Relaxed surfaces of SnGe3Te4 (R3m)

Miller indices refer to the conventional cell with roughly a = 8.6 Å, c = 11.2 Å. A slab's termination, or an adsorbate's site, needn't be the most stable one. Unless it was free, the lattice is the bulk crystal's, which may come from another functional.

A (10-11) slab (9 Ge, 3 Sn and 12 Te atoms), relaxed in r2SCAN+rVV10 with the first 8 atoms held:
24
Lattice="6.1368 0 0 -0.2591 6.1314 0 0 0 29.8242" pbc="T T F"
Ge 2.529 3.459 13.266
Sn 5.604 0.51 13.379
Te 2.446 0.645 13.508
Te 5.337 3.66 13.508
Ge 2.529 0.518 16.329
Ge 5.467 3.583 16.329
Te 5.337 0.767 16.521
Te 2.151 3.821 16.558
Sn 5.647 0.469 7.273
Te 2.453 0.664 7.452
Te 5.318 3.652 7.452
Ge 2.579 3.41 7.555
Te 5.466 0.643 10.232
Ge 2.631 0.406 10.256
Ge 5.583 3.486 10.256
Te 2.275 3.702 10.316
Te 2.277 0.82 19.538
Te 5.154 3.822 19.538
Sn 5.439 0.669 19.719
Ge 2.331 3.648 19.679
Ge 2.456 0.563 22.305
Ge 5.419 3.654 22.305
Te 2.055 3.913 22.481
Te 5.23 0.869 22.664

A (11-20) slab (9 Ge, 3 Sn and 12 Te atoms), relaxed in r2SCAN+rVV10 with the first 12 atoms held:
24
Lattice="6.1368 0 0 0.5181 8.8449 0 0 0 27.0199" pbc="T T F"
Ge 3.09 2.068 11.387
Te 0.282 2.38 11.421
Ge 3.349 6.49 11.386
Te 0.541 6.803 11.352
Sn 0.014 0.019 13.51
Te 3.173 0.206 13.51
Ge 6.288 4.279 13.51
Te 3.468 4.609 13.51
Ge 3.09 2.068 15.633
Te 0.282 2.38 15.599
Ge 3.349 6.49 15.634
Te 0.541 6.803 15.668
Te 0.631 7.022 7.17
Ge 3.319 6.892 7.544
Te 3.218 0.215 9.226
Sn 0.316 4.745 9.17
Te 3.506 4.73 9.272
Ge 6.493 8.734 9.287
Te 3.506 4.73 17.748
Ge 6.493 8.734 17.733
Te 3.218 0.215 17.794
Sn 0.316 4.745 17.85
Ge 3.319 6.892 19.476
Te 0.631 7.022 19.85

A (10-11) slab (9 Ge, 3 Sn and 12 Te atoms), relaxed in r2SCAN+rVV10 with the first 8 atoms held:
24
Lattice="6.1368 0 0 -0.2591 6.1314 0 0 0 29.8376" pbc="T T F"
Ge 2.788 0.269 13.266
Ge 5.726 3.335 13.266
Te 5.596 0.519 13.458
Te 2.41 3.573 13.495
Ge 2.529 3.459 16.33
Sn 5.604 0.51 16.442
Te 2.446 0.645 16.571
Te 5.337 3.66 16.571
Te 5.594 0.52 7.269
Te 2.431 3.553 7.437
Ge 2.846 0.207 7.519
Ge 5.791 3.28 7.519
Ge 2.678 3.316 10.224
Sn 5.781 0.341 10.28
Te 2.629 0.482 10.302
Te 5.507 3.484 10.302
Te 2.221 3.754 19.535
Te 5.413 0.694 19.595
Ge 2.564 0.447 19.67
Ge 5.539 3.551 19.67
Ge 2.493 3.493 22.282
Sn 5.59 0.525 22.532
Te 2.395 0.728 22.491
Te 5.251 3.708 22.491

A (10-14) slab (12 Ge, 4 Sn and 16 Te atoms), relaxed in r2SCAN+rVV10 with the first 12 atoms held:
32
Lattice="8.4936 0 0 0 10.4786 0 0 0 24.2525" pbc="T T F"
Ge 0 7.428 10.638
Sn 4.247 7.5 10.828
Te 4.247 2.334 11.024
Te 0 2.37 11.004
Ge 2.123 3.986 11.932
Ge 6.37 3.986 11.932
Te 2.158 9.35 12.32
Te 6.335 9.35 12.32
Ge 4.247 0.543 13.228
Sn 0 0.615 13.418
Te 0 5.928 13.614
Te 4.247 5.964 13.594
Te 2.224 1.938 7.251
Te 6.269 1.938 7.251
Sn 0 3.609 8.235
Ge 4.247 3.402 8.379
Te 4.247 9.165 8.438
Te 0 9.111 8.458
Ge 2.125 0.212 9.372
Ge 6.369 0.212 9.372
Te 2.08 5.777 9.787
Te 6.414 5.777 9.787
Ge 2.129 7.635 14.498
Ge 6.365 7.635 14.498
Te 2.095 2.616 14.879
Te 6.399 2.616 14.879
Ge 0 4.224 15.799
Sn 4.247 4.306 16.034
Te 4.247 9.713 16.05
Te 0 9.642 16.214
Ge 2.143 0.767 16.998
Ge 6.351 0.767 16.998

A (0001) slab (9 Ge, 3 Sn and 12 Te atoms), relaxed in r2SCAN+rVV10 with the first 12 atoms held:
24
Lattice="8.4936 0 0 -4.2468 7.3557 0 0 0 25.1455" pbc="T T F"
Ge 2.123 1.226 10.626
Ge 6.37 1.226 10.626
Ge 4.247 4.904 10.626
Sn 0 4.904 10.83
Te 0 0 12.884
Te -2.089 3.698 12.878
Te 2.089 3.698 12.878
Te 0 7.315 12.878
Ge 0 2.452 14.316
Ge -2.123 6.13 14.316
Ge 2.123 6.13 14.316
Sn 4.247 2.452 14.519
Sn 0 0 7.49
Te 0 2.407 9.12
Te -2.162 6.152 9.12
Te 2.162 6.152 9.12
Te 4.247 2.452 9.257
Te 0 4.904 16.404
Te 2.082 1.202 16.477
Te 6.411 1.202 16.477
Te 4.247 4.951 16.477
Ge 4.247 0.065 17.756
Ge 2.18 3.645 17.756
Ge 6.314 3.645 17.756

A (21-31) slab (12 Ge, 4 Sn and 16 Te atoms), relaxed in r2SCAN+rVV10 with the first 16 atoms held:
32
Lattice="6.1368 0 0 0.7772 13.9305 0 0 0 26.4759" pbc="T T F"
Ge 3.349 4.239 11.184
Te 0.541 4.548 11.247
Sn 0.792 11.359 11.234
Te 3.95 11.537 11.291
Ge 0.151 1.486 12.533
Ge 3.608 8.451 12.533
Te 3.468 1.8 12.633
Te 0.8 8.738 12.661
Sn 0.533 5.853 13.93
Ge 3.867 12.663 13.881
Te 1.059 12.972 13.943
Te 3.691 6.03 13.987
Ge 3.349 2.945 15.229
Ge 0.669 9.91 15.229
Te 3.986 10.224 15.33
Te 0.541 3.232 15.358
Te 0.64 6.069 7.29
Ge 3.334 5.811 7.621
Sn 0.335 3.3 8.547
Te 3.518 3.226 8.617
Ge 6.489 7.007 9.828
Te 3.733 7.315 9.892
Te 0.379 0.441 9.997
Ge 3.075 0.228 10.3
Ge 3.48 7.387 16.381
Te 0.794 7.508 16.62
Te 3.505 0.601 16.652
Sn 0.308 0.637 16.88
Ge 0.27 4.496 17.858
Te 3.665 4.665 17.86
Ge 3.317 2.188 18.968
Te 0.608 2.208 19.386
